Relaxed structures from a DFT study of CO on Te's site in free-standing monolayer 2H-MoTe2

They can include metastable forms and reference structures, such as a clean host or a free molecule. Learned potentials proposed many of the starting structures, and made any amorphous part.

A slab (CMo36OTe71, charge -1, net moment 1 μB), relaxed in r2SCAN+rVV10:
109
Lattice="21.2375 0 0 -10.6187 18.3922 0 0 0 20" pbc="T T F"
Te -0.008 2.048 7.82
Te 3.535 2.04 8.044
Te 17.7 2.042 8.045
Te -1.767 5.109 8.043
Te 1.766 5.116 8.029
Te -8.846 17.374 8.041
Te 8.841 17.371 8.03
Te 7.076 2.04 8.101
Te 10.618 2.042 8.115
Te 14.158 2.04 8.1
Te 5.306 5.108 8.081
Te 8.847 5.106 8.118
Te 12.39 5.106 8.118
Te 15.934 5.105 8.086
Te -3.537 8.176 8.1
Te 0.001 8.187 8.077
Te 3.538 8.17 8.106
Te 7.078 8.174 8.117
Te 10.619 8.174 8.12
Te 14.161 8.174 8.118
Te -5.309 11.241 8.115
Te -1.77 11.244 8.112
Te 1.771 11.244 8.109
Te 5.31 11.239 8.115
Te 8.848 11.24 8.117
Te 12.39 11.242 8.118
Te -7.078 14.309 8.102
Te -3.537 14.304 8.112
Te 0 14.305 8.112
Te 3.537 14.302 8.109
Te 7.082 14.308 8.106
Te 10.618 14.308 8.081
Te -5.301 17.366 8.075
Te -1.768 17.369 8.112
Te 1.767 17.368 8.112
Te 5.299 17.364 8.077
Mo 3.535 0 9.843
Mo -0.019 0.135 9.753
Mo -1.652 3.001 9.76
Mo 1.638 3.019 9.755
Mo 0.016 6.124 9.841
Mo 7.094 18.382 9.841
Mo 10.618 0 9.907
Mo 5.283 3.07 9.866
Mo 8.842 3.059 9.905
Mo 12.395 3.059 9.905
Mo 15.95 3.061 9.869
Mo -3.524 6.112 9.869
Mo 3.521 6.093 9.869
Mo 7.064 6.123 9.9
Mo 10.619 6.13 9.912
Mo 14.173 6.122 9.901
Mo -5.301 9.193 9.906
Mo -1.762 9.188 9.892
Mo 1.76 9.191 9.891
Mo 5.305 9.192 9.905
Mo 8.85 9.195 9.912
Mo 12.389 9.196 9.912
Mo -7.077 12.27 9.905
Mo -3.54 12.262 9.907
Mo 0.002 12.263 9.906
Mo 3.54 12.261 9.906
Mo 7.08 12.267 9.905
Mo 10.618 12.278 9.9
Mo -5.311 15.341 9.892
Mo -1.768 15.326 9.906
Mo 1.77 15.324 9.906
Mo 5.309 15.338 9.891
Mo 12.37 15.348 9.866
Mo 8.872 15.36 9.868
Mo -3.553 18.387 9.892
Mo 3.551 18.39 9.892
C 0.12 1.97 10.977
Te 17.809 2.044 11.608
Te 3.418 2.06 11.604
Te -1.713 5.014 11.61
Te 1.714 5 11.627
Te -8.923 17.467 11.607
Te 8.918 17.472 11.625
Te 7.036 2.044 11.679
Te 10.618 2.043 11.7
Te 14.196 2.042 11.682
Te 5.276 5.088 11.679
Te 8.836 5.103 11.696
Te 12.401 5.103 11.697
Te 15.965 5.087 11.677
Te -3.52 8.142 11.682
Te 0.002 8.133 11.672
Te 3.519 8.134 11.674
Te 7.07 8.166 11.698
Te 10.62 8.174 11.707
Te 14.169 8.166 11.697
Te -5.309 11.241 11.7
Te -1.767 11.228 11.693
Te 1.77 11.228 11.694
Te 5.31 11.239 11.699
Te 8.851 11.252 11.698
Te 12.387 11.253 11.697
Te -7.102 14.342 11.678
Te -3.55 14.313 11.694
Te 0.001 14.305 11.701
Te 3.55 14.311 11.694
Te 7.104 14.343 11.674
Te 10.62 14.344 11.68
Te -5.347 17.392 11.677
Te -1.782 17.375 11.694
Te 1.781 17.374 11.693
Te 5.346 17.389 11.673
O -0.057 2.073 12.18

A slab (CMo36OTe71, charge -1, net moment 1 μB), relaxed in HSE06:
109
Lattice="21.0747 0 0 -10.5374 18.2512 0 0 0 20" pbc="T T F"
Te -0.011 2.034 7.823
Te 3.509 2.02 8.035
Te 17.559 2.023 8.034
Te -1.753 5.076 8.033
Te 1.748 5.073 8.028
Te -8.776 17.244 8.034
Te 8.775 17.243 8.028
Te 7.021 2.026 8.089
Te 10.535 2.027 8.099
Te 14.048 2.025 8.087
Te 5.265 5.07 8.068
Te 8.778 5.069 8.104
Te 12.293 5.068 8.103
Te 15.808 5.069 8.07
Te -3.511 8.115 8.087
Te 0.001 8.127 8.065
Te 3.51 8.106 8.097
Te 7.023 8.113 8.104
Te 10.536 8.113 8.104
Te 14.051 8.113 8.103
Te -5.269 11.156 8.099
Te -1.756 11.158 8.099
Te 1.758 11.158 8.098
Te 5.269 11.154 8.103
Te 8.779 11.155 8.104
Te 12.293 11.157 8.103
Te -7.025 14.2 8.089
Te -3.51 14.195 8.098
Te 0 14.196 8.098
Te 3.509 14.192 8.098
Te 7.029 14.201 8.097
Te 10.536 14.199 8.068
Te -5.257 17.231 8.061
Te -1.754 17.236 8.098
Te 1.753 17.235 8.099
Te 5.256 17.229 8.065
Mo -0.013 0.136 9.747
Mo -1.652 2.983 9.741
Mo 1.631 2.987 9.747
Mo 15.824 3.043 9.848
Mo 5.243 3.051 9.847
Mo -3.504 6.067 9.848
Mo 0.015 6.085 9.827
Mo 12.272 15.228 9.847
Mo -7.021 18.249 9.825
Mo 7.032 18.238 9.827
Mo 10.536 0.002 9.886
Mo 8.775 3.037 9.883
Mo 12.297 3.037 9.883
Mo 3.498 6.044 9.852
Mo 7.009 6.077 9.879
Mo 10.536 6.086 9.889
Mo 14.062 6.077 9.878
Mo -5.263 9.126 9.883
Mo -1.748 9.118 9.872
Mo 1.745 9.123 9.873
Mo 5.264 9.123 9.886
Mo 8.782 9.125 9.891
Mo 12.292 9.126 9.889
Mo -7.023 12.175 9.883
Mo -3.515 12.168 9.885
Mo 0.002 12.171 9.886
Mo 3.514 12.167 9.887
Mo 7.025 12.173 9.886
Mo 10.535 12.185 9.879
Mo -5.269 15.224 9.871
Mo -1.754 15.208 9.885
Mo 1.755 15.207 9.886
Mo 5.266 15.221 9.873
Mo 8.808 15.242 9.852
Mo -3.525 18.245 9.871
Mo 3.523 18.248 9.872
C 0.149 1.941 10.99
Te 3.403 2.04 11.582
Te 6.984 2.029 11.649
Te 17.662 2.029 11.584
Te -1.707 4.984 11.584
Te 1.702 4.963 11.601
Te 15.837 5.052 11.65
Te 3.493 8.072 11.648
Te -7.046 14.23 11.649
Te 7.05 14.233 11.648
Te -8.846 17.326 11.583
Te 8.847 17.338 11.601
Te 10.535 2.029 11.671
Te 14.084 2.029 11.652
Te 5.238 5.05 11.656
Te 8.769 5.066 11.667
Te 12.304 5.066 11.667
Te -3.496 8.082 11.652
Te 0.001 8.078 11.65
Te 7.016 8.104 11.67
Te 10.538 8.112 11.678
Te 14.059 8.105 11.667
Te -1.756 11.143 11.665
Te 1.756 11.144 11.668
Te -5.27 11.155 11.671
Te 5.269 11.153 11.673
Te 8.784 11.165 11.67
Te 12.291 11.167 11.667
Te -3.522 14.203 11.665
Te 0 14.196 11.674
Te 3.521 14.201 11.668
Te 10.539 14.232 11.656
Te -1.768 17.242 11.665
Te 1.766 17.242 11.665
Te -5.3 17.256 11.652
Te 5.299 17.254 11.65
O -0.054 2.059 12.177

A slab (CMo36OTe71, charge -2), relaxed in r2SCAN+rVV10:
109
Lattice="21.2375 0 0 -10.6187 18.3922 0 0 0 20" pbc="T T F"
Te 0.061 2.009 7.991
Te 3.623 2.003 8.174
Te 1.743 5.097 8.235
Te -8.772 17.32 8.174
Te -5.24 17.331 8.234
Te 8.846 17.401 8.234
Te 7.115 2.023 8.268
Te 10.623 2.031 8.298
Te 14.143 2.042 8.281
Te 5.301 5.1 8.275
Te 8.841 5.105 8.303
Te 12.372 5.102 8.325
Te 15.883 5.136 8.285
Te -0.015 8.135 8.301
Te -3.545 8.19 8.281
Te 3.523 8.155 8.318
Te 7.067 8.176 8.315
Te 10.61 8.18 8.311
Te 14.157 8.194 8.325
Te -5.295 11.244 8.298
Te -1.752 11.214 8.328
Te 1.78 11.222 8.32
Te 5.312 11.239 8.321
Te 12.389 11.249 8.303
Te 8.842 11.25 8.314
Te -7.043 14.286 8.267
Te -3.498 14.282 8.288
Te 0.031 14.288 8.307
Te 3.561 14.306 8.32
Te 7.089 14.33 8.319
Te 10.623 14.318 8.274
Te -1.728 17.347 8.288
Te 1.802 17.369 8.329
Te 5.336 17.404 8.301
Te 17.759 2.154 8.431
Te -1.834 5.002 8.43
Mo 0.108 0.067 9.908
Mo 1.767 2.938 9.908
Mo 5.322 3.033 10.035
Mo -8.814 15.333 10.035
Mo -7.024 18.362 9.987
Mo 14.193 0.026 10.109
Mo 17.724 0.008 10.09
Mo 8.849 3.049 10.086
Mo 12.377 3.029 10.103
Mo 15.791 3.143 10.106
Mo 0.006 6.105 10.09
Mo 3.511 6.069 10.067
Mo 7.06 6.116 10.088
Mo 10.595 6.136 10.102
Mo 14.141 6.141 10.104
Mo 17.563 6.212 10.106
Mo -5.283 9.226 10.103
Mo -1.774 9.154 10.109
Mo 1.746 9.172 10.105
Mo 5.297 9.188 10.108
Mo 8.842 9.201 10.105
Mo 12.373 9.215 10.102
Mo -7.064 12.271 10.086
Mo -3.532 12.26 10.098
Mo 0.02 12.255 10.109
Mo 3.549 12.257 10.114
Mo 7.081 12.278 10.108
Mo 10.622 12.287 10.088
Mo -5.275 15.317 10.06
Mo -1.742 15.312 10.092
Mo 1.786 15.314 10.109
Mo 5.319 15.36 10.105
Mo 8.889 15.384 10.067
Mo -3.514 18.368 10.06
Mo 0.006 18.388 10.098
Mo -1.397 2.851 10.16
C 0.263 1.893 10.97
Te 3.49 2.002 11.781
Te 17.725 2.13 11.802
Te 1.72 4.923 11.81
Te -1.831 5.043 11.802
Te -8.837 17.436 11.78
Te -5.305 17.369 11.836
Te 8.985 17.508 11.81
Te 7.061 2.02 11.856
Te 10.604 2.032 11.895
Te 14.139 2.045 11.933
Te 5.279 5.057 11.856
Te 8.827 5.095 11.882
Te 12.368 5.102 11.883
Te 15.881 5.137 11.927
Te -0.008 8.111 11.903
Te 3.514 8.107 11.875
Te -3.55 8.192 11.933
Te 7.067 8.158 11.889
Te 10.611 8.179 11.896
Te 14.155 8.197 11.883
Te -1.761 11.219 11.884
Te 1.777 11.215 11.9
Te 5.317 11.236 11.902
Te -5.307 11.26 11.895
Te 8.858 11.26 11.889
Te 12.391 11.267 11.882
Te -7.068 14.334 11.856
Te -3.527 14.307 11.879
Te 0.015 14.297 11.901
Te 3.566 14.312 11.901
Te 7.125 14.362 11.874
Te 10.649 14.358 11.856
Te -1.764 17.36 11.879
Te 1.793 17.374 11.884
Te 5.361 17.41 11.903
O -0.398 2.275 12.009

A slab (CMo36OTe71, charge -2), relaxed in r2SCAN+rVV10:
109
Lattice="21.2375 0 0 -10.6187 18.3922 0 0 0 20" pbc="T T F"
Te 0 2.043 7.803
Te 17.689 2.034 8.034
Te 1.766 5.121 8.035
Te -8.836 17.367 8.034
Te 8.845 17.377 8.05
Te 3.535 2.037 8.051
Te 7.077 2.037 8.11
Te 10.618 2.04 8.131
Te 14.159 2.037 8.114
Te -1.762 5.108 8.05
Te 5.3 5.103 8.095
Te 8.846 5.104 8.133
Te 12.391 5.104 8.131
Te 15.938 5.103 8.095
Te -3.533 8.176 8.11
Te 0 8.187 8.088
Te 3.533 8.177 8.114
Te 7.074 8.174 8.131
Te 10.619 8.174 8.135
Te 14.164 8.174 8.133
Te -5.306 11.241 8.131
Te -1.768 11.245 8.126
Te 1.769 11.245 8.123
Te 5.306 11.242 8.131
Te 8.846 11.245 8.133
Te 12.391 11.244 8.131
Te -7.074 14.309 8.114
Te -3.534 14.303 8.123
Te 0 14.305 8.128
Te 3.534 14.303 8.126
Te 7.074 14.31 8.11
Te 10.618 14.317 8.095
Te -5.298 17.364 8.088
Te -1.766 17.366 8.126
Te 1.765 17.366 8.123
Te 5.298 17.363 8.087
Mo 0.023 0.142 9.744
Mo -1.658 2.973 9.745
Mo 1.634 3.013 9.745
Mo 17.694 0.011 9.847
Mo 0.012 6.129 9.848
Mo -7.086 18.383 9.847
Mo 5.284 3.058 9.874
Mo 8.839 3.055 9.918
Mo 12.396 3.058 9.918
Mo 15.96 3.057 9.874
Mo -3.52 6.112 9.873
Mo 3.517 6.106 9.874
Mo 7.062 6.123 9.911
Mo 10.62 6.128 9.925
Mo 14.174 6.12 9.911
Mo -5.295 9.192 9.918
Mo -1.762 9.191 9.904
Mo 1.758 9.195 9.904
Mo 5.3 9.193 9.918
Mo 8.846 9.196 9.925
Mo 12.39 9.198 9.925
Mo -7.077 12.271 9.918
Mo -3.537 12.264 9.921
Mo 0.002 12.264 9.921
Mo 3.535 12.262 9.921
Mo 7.075 12.275 9.918
Mo 10.621 12.281 9.911
Mo -5.304 15.337 9.904
Mo -1.769 15.324 9.921
Mo 1.767 15.327 9.921
Mo 5.309 15.336 9.904
Mo -8.858 15.359 9.874
Mo 8.855 15.353 9.873
Mo -3.548 18.387 9.904
Mo 0.001 18.388 9.921
Mo 3.546 18.383 9.904
C 0 2.043 10.967
Te 3.398 2.055 11.605
Te 17.828 2.051 11.624
Te -1.709 4.98 11.605
Te 1.711 4.992 11.624
Te -8.921 17.479 11.623
Te 8.929 17.487 11.604
Te 7.032 2.041 11.693
Te 10.618 2.042 11.71
Te 14.205 2.041 11.689
Te 5.265 5.082 11.682
Te 8.833 5.102 11.706
Te 12.404 5.102 11.709
Te 15.973 5.083 11.682
Te -3.514 8.134 11.693
Te 0 8.128 11.682
Te 3.514 8.135 11.689
Te 7.065 8.164 11.709
Te 10.619 8.174 11.716
Te 14.172 8.164 11.706
Te -5.308 11.24 11.71
Te -1.767 11.227 11.707
Te 1.767 11.227 11.71
Te 5.308 11.241 11.711
Te 8.851 11.257 11.706
Te 12.387 11.256 11.709
Te -7.101 14.347 11.689
Te -3.549 14.313 11.71
Te 0 14.305 11.715
Te 3.549 14.314 11.707
Te 7.101 14.347 11.692
Te 10.618 14.357 11.682
Te -5.349 17.394 11.682
Te -1.782 17.374 11.707
Te 1.782 17.374 11.709
Te 5.349 17.393 11.682
O -0.001 2.043 12.197

A slab (CMo36OTe71, charge -2, net moment 2 μB), relaxed in r2SCAN+rVV10:
109
Lattice="21.2375 0 0 -10.6187 18.3922 0 0 0 20" pbc="T T F"
Te 0.033 2.025 7.999
Te 3.602 2.015 8.18
Te 14.092 2 8.233
Te 1.746 5.108 8.235
Te -3.535 8.255 8.232
Te -8.793 17.332 8.181
Te -5.259 17.342 8.237
Te 8.838 17.392 8.235
Te 7.1 2.031 8.267
Te 10.612 2.035 8.311
Te 5.303 5.107 8.279
Te 8.849 5.108 8.301
Te 12.399 5.097 8.32
Te -0.017 8.163 8.311
Te 3.525 8.162 8.317
Te 7.073 8.177 8.313
Te 10.624 8.171 8.322
Te 14.174 8.172 8.319
Te -1.752 11.246 8.317
Te 1.778 11.233 8.315
Te 5.312 11.238 8.323
Te 8.844 11.244 8.313
Te 12.389 11.241 8.301
Te -5.305 11.251 8.311
Te -7.058 14.294 8.267
Te -3.514 14.295 8.284
Te 0.014 14.297 8.304
Te 3.55 14.302 8.315
Te 7.083 14.325 8.317
Te 10.617 14.312 8.279
Te -1.748 17.354 8.284
Te 1.773 17.353 8.318
Te 5.311 17.392 8.312
Te 17.742 2.116 8.418
Te -1.811 5.036 8.417
Te 15.971 5.084 8.382
Mo 0.085 0.079 9.915
Mo 1.745 2.953 9.915
Mo 5.309 3.039 10.037
Mo -8.826 15.34 10.037
Mo -7.042 18.371 9.99
Mo 14.14 0.017 10.108
Mo 12.39 3.034 10.105
Mo 15.732 2.954 10.111
Mo 8.831 3.059 10.087
Mo 0.018 6.118 10.09
Mo 3.514 6.079 10.068
Mo 7.071 6.121 10.089
Mo 10.614 6.115 10.104
Mo 14.144 6.139 10.111
Mo -3.541 6.357 10.111
Mo -5.282 9.211 10.104
Mo -1.793 9.205 10.107
Mo 1.754 9.191 10.104
Mo 5.302 9.185 10.108
Mo 8.846 9.198 10.106
Mo 12.401 9.208 10.103
Mo -7.083 12.281 10.087
Mo -3.529 12.278 10.096
Mo 0.016 12.269 10.107
Mo 3.544 12.26 10.112
Mo 7.085 12.274 10.108
Mo 10.624 12.274 10.089
Mo -5.29 15.324 10.061
Mo -1.761 15.322 10.09
Mo 1.772 15.31 10.107
Mo 5.306 15.344 10.104
Mo 8.881 15.376 10.068
Mo -3.527 18.378 10.061
Mo -0.009 18.376 10.097
Mo 7.1 18.383 10.09
Mo -1.436 2.874 10.157
C 0.234 1.91 10.974
Te 3.473 2.013 11.783
Te 17.711 2.091 11.81
Te 1.723 4.941 11.815
Te -1.804 5.076 11.81
Te 15.97 5.085 11.847
Te -8.855 17.444 11.783
Te -5.321 17.378 11.835
Te 8.972 17.496 11.816
Te 7.047 2.027 11.859
Te 10.592 2.034 11.883
Te 5.282 5.066 11.854
Te 8.833 5.097 11.888
Te 12.392 5.094 11.895
Te -0.011 8.142 11.89
Te 3.515 8.117 11.875
Te 7.072 8.159 11.892
Te 10.625 8.171 11.888
Te 14.173 8.18 11.895
Te 1.774 11.227 11.901
Te 5.316 11.236 11.899
Te -5.314 11.268 11.882
Te -1.761 11.253 11.891
Te 8.859 11.254 11.892
Te 12.391 11.26 11.887
Te -7.08 14.341 11.859
Te -3.541 14.319 11.881
Te -0.001 14.306 11.899
Te 3.553 14.308 11.901
Te 7.117 14.356 11.876
Te 10.643 14.351 11.854
Te -1.782 17.366 11.881
Te 1.763 17.356 11.892
Te 5.332 17.397 11.89
Te 14.084 1.999 11.983
O -0.439 2.299 12.001
Te -3.538 8.262 11.982

A slab (CMo36OTe71, charge -2), relaxed in HSE06:
109
Lattice="21.0747 0 0 -10.5374 18.2512 0 0 0 20" pbc="T T F"
Te 0.063 1.992 8.002
Te 3.597 1.984 8.174
Te 1.722 5.056 8.242
Te -8.701 17.187 8.174
Te -5.199 17.197 8.231
Te 8.775 17.273 8.241
Te 7.057 2.009 8.267
Te 10.535 2.017 8.292
Te 14.029 2.031 8.278
Te 5.254 5.063 8.271
Te 8.765 5.069 8.299
Te 12.265 5.066 8.32
Te 15.747 5.104 8.28
Te -3.526 8.129 8.278
Te -0.02 8.072 8.299
Te 3.489 8.093 8.32
Te 7.005 8.117 8.312
Te 10.52 8.122 8.305
Te 14.039 8.139 8.32
Te -1.742 11.126 8.328
Te 1.762 11.137 8.319
Te -5.26 11.161 8.292
Te 5.265 11.155 8.318
Te 8.767 11.168 8.312
Te 12.286 11.168 8.298
Te -6.993 14.177 8.266
Te -3.473 14.173 8.285
Te 0.028 14.179 8.304
Te 3.529 14.199 8.319
Te 7.029 14.225 8.32
Te 10.536 14.212 8.271
Te -1.716 17.215 8.285
Te 1.787 17.239 8.328
Te 5.293 17.275 8.299
Te 17.621 2.145 8.439
Te -1.828 4.961 8.439
Mo 0.113 0.063 9.907
Mo 1.759 2.91 9.906
Mo 5.279 3.015 10.026
Mo -8.752 15.214 10.026
Mo -6.965 18.218 9.98
Mo 10.539 0 10.087
Mo 14.085 0.03 10.1
Mo 17.579 0.01 10.086
Mo 8.779 3.029 10.075
Mo 12.271 3.009 10.091
Mo 15.659 3.133 10.096
Mo 3.484 6.022 10.06
Mo 0 6.064 10.086
Mo 6.998 6.072 10.077
Mo 10.504 6.094 10.089
Mo 14.019 6.102 10.091
Mo 17.41 6.166 10.096
Mo -1.764 9.081 10.1
Mo 1.725 9.104 10.098
Mo 5.251 9.121 10.1
Mo 8.768 9.134 10.094
Mo -5.251 9.162 10.091
Mo 12.268 9.15 10.089
Mo -7.015 12.177 10.075
Mo -3.511 12.167 10.087
Mo 0.016 12.163 10.1
Mo 3.518 12.164 10.105
Mo 7.02 12.185 10.099
Mo 10.535 12.197 10.077
Mo -5.235 15.2 10.05
Mo -1.731 15.195 10.082
Mo 1.768 15.197 10.1
Mo 5.271 15.248 10.098
Mo 8.82 15.266 10.06
Mo -3.488 18.227 10.051
Mo -1.377 2.824 10.16
C 0.267 1.872 10.969
Te 3.47 1.983 11.769
Te 7.005 2.006 11.837
Te 17.579 2.124 11.781
Te 1.705 4.885 11.795
Te -1.831 5.008 11.782
Te 5.236 5.021 11.843
Te -7.016 14.224 11.838
Te 10.564 14.249 11.842
Te -5.262 17.234 11.821
Te -8.764 17.297 11.767
Te 8.914 17.374 11.795
Te 10.516 2.02 11.878
Te 14.023 2.036 11.915
Te 8.752 5.059 11.864
Te 12.261 5.067 11.862
Te 15.742 5.107 11.909
Te 3.482 8.047 11.858
Te -3.533 8.132 11.914
Te -0.014 8.052 11.892
Te 7.007 8.098 11.872
Te 10.522 8.121 11.878
Te 14.036 8.142 11.862
Te -1.753 11.132 11.865
Te 1.759 11.132 11.885
Te -5.272 11.176 11.878
Te 5.271 11.152 11.887
Te 8.784 11.176 11.872
Te 12.289 11.184 11.864
Te -3.502 14.197 11.862
Te 0.011 14.189 11.885
Te 3.533 14.204 11.885
Te 7.065 14.255 11.857
Te -1.752 17.228 11.862
Te 1.777 17.245 11.865
Te 5.313 17.279 11.892
O -0.398 2.259 11.998

A slab (CMo36OTe71, charge -2, net moment 2 μB), relaxed in HSE06:
109
Lattice="21.0747 0 0 -10.5374 18.2512 0 0 0 20" pbc="T T F"
Te 0.032 2.01 8.01
Te 3.573 1.997 8.179
Te 13.974 1.982 8.221
Te 1.729 5.067 8.238
Te -3.51 8.201 8.221
Te -8.724 17.2 8.179
Te -5.219 17.209 8.233
Te 8.769 17.261 8.236
Te 7.042 2.016 8.262
Te 10.524 2.019 8.304
Te 5.26 5.069 8.274
Te 8.776 5.07 8.293
Te 12.297 5.058 8.312
Te -0.02 8.1 8.309
Te 3.494 8.099 8.314
Te 7.016 8.116 8.306
Te 10.54 8.11 8.316
Te 14.062 8.114 8.312
Te 1.762 11.148 8.309
Te -5.268 11.169 8.304
Te -1.74 11.162 8.313
Te 5.269 11.153 8.317
Te 8.773 11.159 8.305
Te 12.29 11.158 8.293
Te -7.007 14.187 8.262
Te -3.489 14.187 8.278
Te 0.012 14.188 8.299
Te 3.52 14.192 8.309
Te 7.026 14.217 8.314
Te 10.534 14.203 8.273
Te -1.737 17.221 8.278
Te 1.757 17.219 8.312
Te 5.268 17.26 8.308
Te 17.605 2.103 8.424
Te -1.8 4.996 8.424
Te 15.841 5.049 8.38
Mo 0.087 0.075 9.912
Mo 1.735 2.927 9.912
Mo 5.267 3.019 10.026
Mo -8.761 15.222 10.026
Mo -5.251 15.206 10.048
Mo -6.986 18.23 9.981
Mo -3.501 18.237 10.048
Mo 14.027 0.016 10.095
Mo 15.591 2.929 10.099
Mo 8.759 3.039 10.073
Mo 12.287 3.011 10.09
Mo 3.488 6.032 10.058
Mo 0.019 6.076 10.084
Mo 7.015 6.076 10.075
Mo 10.527 6.067 10.089
Mo 14.023 6.099 10.097
Mo -3.523 6.326 10.099
Mo -5.245 9.147 10.091
Mo -1.782 9.138 10.096
Mo 1.737 9.125 10.093
Mo 5.26 9.116 10.095
Mo 8.774 9.13 10.092
Mo 12.303 9.143 10.089
Mo -7.033 12.189 10.073
Mo -3.505 12.187 10.083
Mo 0.016 12.176 10.094
Mo 3.515 12.166 10.099
Mo 7.029 12.18 10.095
Mo 10.539 12.18 10.075
Mo -1.75 15.206 10.077
Mo 1.757 15.191 10.094
Mo 5.259 15.226 10.093
Mo 8.814 15.257 10.058
Mo -0.013 18.235 10.083
Mo 7.041 18.238 10.083
Mo -1.418 2.848 10.156
C 0.233 1.893 10.969
Te 3.452 1.995 11.769
Te 6.991 2.012 11.839
Te 17.565 2.078 11.788
Te 1.713 4.904 11.801
Te -1.799 5.043 11.789
Te 5.243 5.029 11.837
Te 15.838 5.051 11.823
Te -7.028 14.232 11.839
Te 10.56 14.239 11.836
Te -5.278 17.243 11.817
Te -8.783 17.306 11.768
Te 8.902 17.358 11.801
Te 10.505 2.019 11.861
Te 8.762 5.06 11.867
Te 12.289 5.056 11.873
Te -0.014 8.085 11.874
Te 3.486 8.056 11.856
Te 7.016 8.098 11.872
Te 10.541 8.11 11.865
Te 14.06 8.122 11.873
Te 1.759 11.144 11.883
Te -5.278 11.186 11.862
Te -1.749 11.17 11.871
Te 5.274 11.151 11.879
Te 8.788 11.168 11.872
Te 12.293 11.176 11.867
Te -3.516 14.21 11.862
Te -0.003 14.197 11.879
Te 3.522 14.198 11.883
Te 7.06 14.246 11.855
Te -1.77 17.233 11.862
Te 1.746 17.223 11.871
Te 5.285 17.262 11.874
Te 13.964 1.982 11.968
O -0.441 2.282 11.99
Te -3.516 8.209 11.968

A slab (CMo36OTe71, charge -2), relaxed in HSE06:
109
Lattice="21.0747 0 0 -10.5374 18.2512 0 0 0 20" pbc="T T F"
Te 0 2.028 7.803
Te 3.509 2.017 8.048
Te 17.553 2.014 8.033
Te -1.745 5.072 8.049
Te 1.749 5.084 8.033
Te -8.764 17.237 8.033
Te 8.773 17.246 8.048
Te 7.022 2.022 8.109
Te 10.537 2.025 8.125
Te 14.052 2.022 8.114
Te 5.262 5.065 8.087
Te 8.779 5.065 8.128
Te 12.296 5.066 8.126
Te 15.814 5.066 8.087
Te -3.506 8.112 8.109
Te 0 8.129 8.081
Te 3.507 8.112 8.114
Te 7.02 8.112 8.126
Te 10.538 8.112 8.129
Te 14.055 8.112 8.129
Te -5.266 11.155 8.126
Te -1.755 11.159 8.123
Te 1.756 11.16 8.12
Te 5.266 11.156 8.125
Te 8.779 11.158 8.128
Te 12.296 11.158 8.126
Te -7.021 14.2 8.114
Te -3.506 14.193 8.12
Te 0 14.195 8.123
Te 3.507 14.193 8.123
Te 7.022 14.201 8.109
Te 10.537 14.204 8.087
Te -5.253 17.229 8.081
Te -1.752 17.233 8.123
Te 1.751 17.233 8.12
Te 5.254 17.228 8.081
Mo 0.021 0.14 9.734
Mo -1.646 2.953 9.734
Mo 1.625 2.99 9.734
Mo 17.549 0.005 9.838
Mo 0.011 6.092 9.838
Mo -7.022 18.238 9.838
Mo 10.539 -0.002 9.91
Mo 5.242 3.042 9.863
Mo 8.774 3.033 9.906
Mo 12.298 3.037 9.906
Mo 15.84 3.042 9.863
Mo -3.499 6.06 9.863
Mo 3.496 6.054 9.863
Mo 7.007 6.076 9.899
Mo 10.539 6.083 9.912
Mo 14.065 6.072 9.899
Mo -5.257 9.124 9.907
Mo -1.745 9.121 9.893
Mo 1.742 9.125 9.893
Mo 5.262 9.124 9.906
Mo 8.78 9.125 9.912
Mo 12.293 9.127 9.912
Mo -7.022 12.174 9.907
Mo -3.512 12.169 9.91
Mo 0.002 12.171 9.91
Mo 3.51 12.167 9.91
Mo 7.021 12.179 9.906
Mo 10.54 12.187 9.899
Mo -8.798 15.239 9.863
Mo -5.261 15.221 9.893
Mo -1.754 15.206 9.91
Mo 1.752 15.209 9.91
Mo 5.267 15.221 9.893
Mo 8.795 15.233 9.863
Mo -3.521 18.244 9.893
Mo 3.519 18.239 9.893
C 0 2.027 10.975
Te 3.374 2.038 11.585
Te 17.69 2.035 11.603
Te -1.696 4.944 11.585
Te 1.698 4.955 11.602
Te -8.851 17.345 11.602
Te 8.859 17.353 11.584
Te 6.977 2.028 11.671
Te 10.537 2.027 11.693
Te 14.098 2.028 11.666
Te 5.228 5.045 11.667
Te 15.848 5.046 11.667
Te 8.766 5.064 11.687
Te 12.308 5.064 11.69
Te -3.488 8.07 11.671
Te 0 8.07 11.668
Te 3.489 8.07 11.667
Te 7.013 8.102 11.689
Te 10.537 8.112 11.698
Te 14.063 8.102 11.687
Te -1.754 11.141 11.688
Te 1.755 11.142 11.691
Te -5.268 11.153 11.693
Te 5.268 11.154 11.693
Te 8.783 11.17 11.687
Te 12.292 11.169 11.69
Te -7.048 14.237 11.666
Te -3.521 14.203 11.691
Te 0 14.195 11.698
Te 3.522 14.203 11.688
Te 7.049 14.238 11.67
Te 10.537 14.244 11.667
Te -1.768 17.242 11.688
Te 1.767 17.242 11.69
Te -5.304 17.258 11.668
Te 5.304 17.258 11.668
O 0 2.028 12.197
